Relaxed structures: P63/mmc WSe2(0001) on Cmcm BaPdS2(110)

4 cells of WSe2(0001) on 1 of BaPdS2(110), with [1-100] along [001]; the film is strained by −1.9% and −4.2% in the plane and +2.0% along its normal. The learned potential PET-MAD placed the film on the substrate, for up to three pairs of terminations. DFT then relaxed up to 6 Å on each side of the interface, with the rest of the substrate held and the rest of the film rigid, and the same atoms of each slab alone.

The interface (8 Ba, 8 Pd, 16 S, 32 Se and 16 W atoms), relaxed in r2SCAN+rVV10:
80
Lattice="5.6048 0 0 0 6.3187 0 0 0 60.48" pbc="T T F"
S 4.204 4.353 6.522
Ba 4.206 1.13 6.731
S 1.404 6.271 7.552
Pd 0.011 4.503 8.398
Pd 2.798 4.508 8.402
S 4.206 2.796 9.27
S 1.402 4.587 10.35
Ba 1.404 1.384 10.454
S 4.204 0.945 12.248
Ba 4.204 4.122 12.158
S 1.401 2.681 13.351
Pd 0 0.95 14.158
Pd 2.802 0.95 14.158
S 4.204 5.538 14.964
S 1.401 0.955 16.067
Ba 1.401 4.097 16.157
Ba 4.204 0.487 17.878
S 4.204 3.629 17.968
S 1.401 5.365 19.071
Pd 0 3.634 19.878
Pd 2.802 3.634 19.878
S 4.204 1.904 20.684
S 1.401 3.639 21.787
Ba 1.401 0.463 21.877
Ba 4.22 3.185 23.602
S 4.239 6.305 23.685
S 1.432 1.754 24.751
Pd 0.025 0.057 25.632
Pd 2.845 0.051 25.623
S 4.234 4.636 26.504
Ba 1.426 3.412 27.307
S 1.447 0.192 27.473
Se 3.166 0.177 30.43
Se 0.353 1.761 30.443
Se 3.164 3.335 30.443
Se 0.351 4.915 30.444
W 5.017 0.178 32.143
W 2.218 1.751 32.142
W 2.218 4.922 32.139
W 5.021 3.336 32.154
Se 3.162 0.176 33.849
Se 3.155 3.337 33.846
Se 0.361 4.919 33.849
Se 0.36 1.754 33.851
Se 5.013 0.181 37.113
Se 2.211 1.761 37.113
Se 5.013 3.341 37.113
Se 2.211 4.92 37.113
W 3.153 0.182 38.817
W 0.35 1.762 38.817
W 3.153 3.341 38.817
W 0.35 4.921 38.817
Se 5.014 0.182 40.521
Se 2.211 1.762 40.521
Se 5.014 3.341 40.521
Se 2.211 4.921 40.521
Se 3.145 0.178 43.765
Se 0.343 1.758 43.765
Se 3.145 3.337 43.765
Se 0.343 4.917 43.765
W 5.006 0.178 45.468
W 2.204 1.757 45.468
W 5.006 3.337 45.468
W 2.204 4.917 45.468
Se 3.146 0.178 47.172
Se 0.344 1.757 47.172
Se 3.146 3.337 47.172
Se 0.344 4.917 47.172
Se 5.026 0.169 50.506
Se 2.223 1.749 50.506
Se 5.026 3.328 50.506
Se 2.223 4.908 50.506
W 3.166 0.171 52.206
W 0.364 1.75 52.206
W 3.166 3.33 52.206
W 0.364 4.91 52.206
Se 5.03 0.171 53.912
Se 2.228 1.75 53.912
Se 5.03 3.33 53.912
Se 2.228 4.91 53.912

The strained slab of P63/mmc WSe2(0001) alone (32 Se and 16 W atoms), relaxed in r2SCAN+rVV10:
48
Lattice="5.6048 0 0 0 6.3187 0 0 0 38.4" pbc="T T F"
Se 3.201 0.19 7.452
Se 0.4 1.77 7.451
Se 3.202 3.35 7.452
Se 0.4 4.929 7.452
W 5.062 0.191 9.154
W 2.259 1.77 9.154
W 5.062 3.35 9.153
W 2.26 4.929 9.154
Se 3.203 0.19 10.858
Se 0.4 1.77 10.859
Se 3.203 3.35 10.858
Se 0.4 4.929 10.858
Se 5.064 0.188 14.162
Se 2.261 1.768 14.162
Se 5.064 3.347 14.162
Se 2.261 4.927 14.162
W 3.203 0.189 15.866
W 0.4 1.768 15.866
W 3.203 3.348 15.866
W 0.4 4.928 15.866
Se 5.064 0.189 17.57
Se 2.262 1.768 17.57
Se 5.064 3.348 17.57
Se 2.262 4.928 17.57
Se 3.195 0.185 20.814
Se 0.393 1.764 20.814
Se 3.195 3.344 20.814
Se 0.393 4.924 20.814
W 5.056 0.184 22.518
W 2.254 1.764 22.518
W 5.056 3.344 22.518
W 2.254 4.923 22.518
Se 3.196 0.184 24.221
Se 0.394 1.764 24.221
Se 3.196 3.344 24.221
Se 0.394 4.923 24.221
Se 5.076 0.175 27.555
Se 2.273 1.755 27.555
Se 5.076 3.335 27.555
Se 2.273 4.915 27.555
W 3.216 0.177 29.255
W 0.414 1.757 29.255
W 3.216 3.337 29.255
W 0.414 4.916 29.255
Se 5.08 0.177 30.961
Se 2.278 1.757 30.961
Se 5.08 3.337 30.961
Se 2.278 4.916 30.961
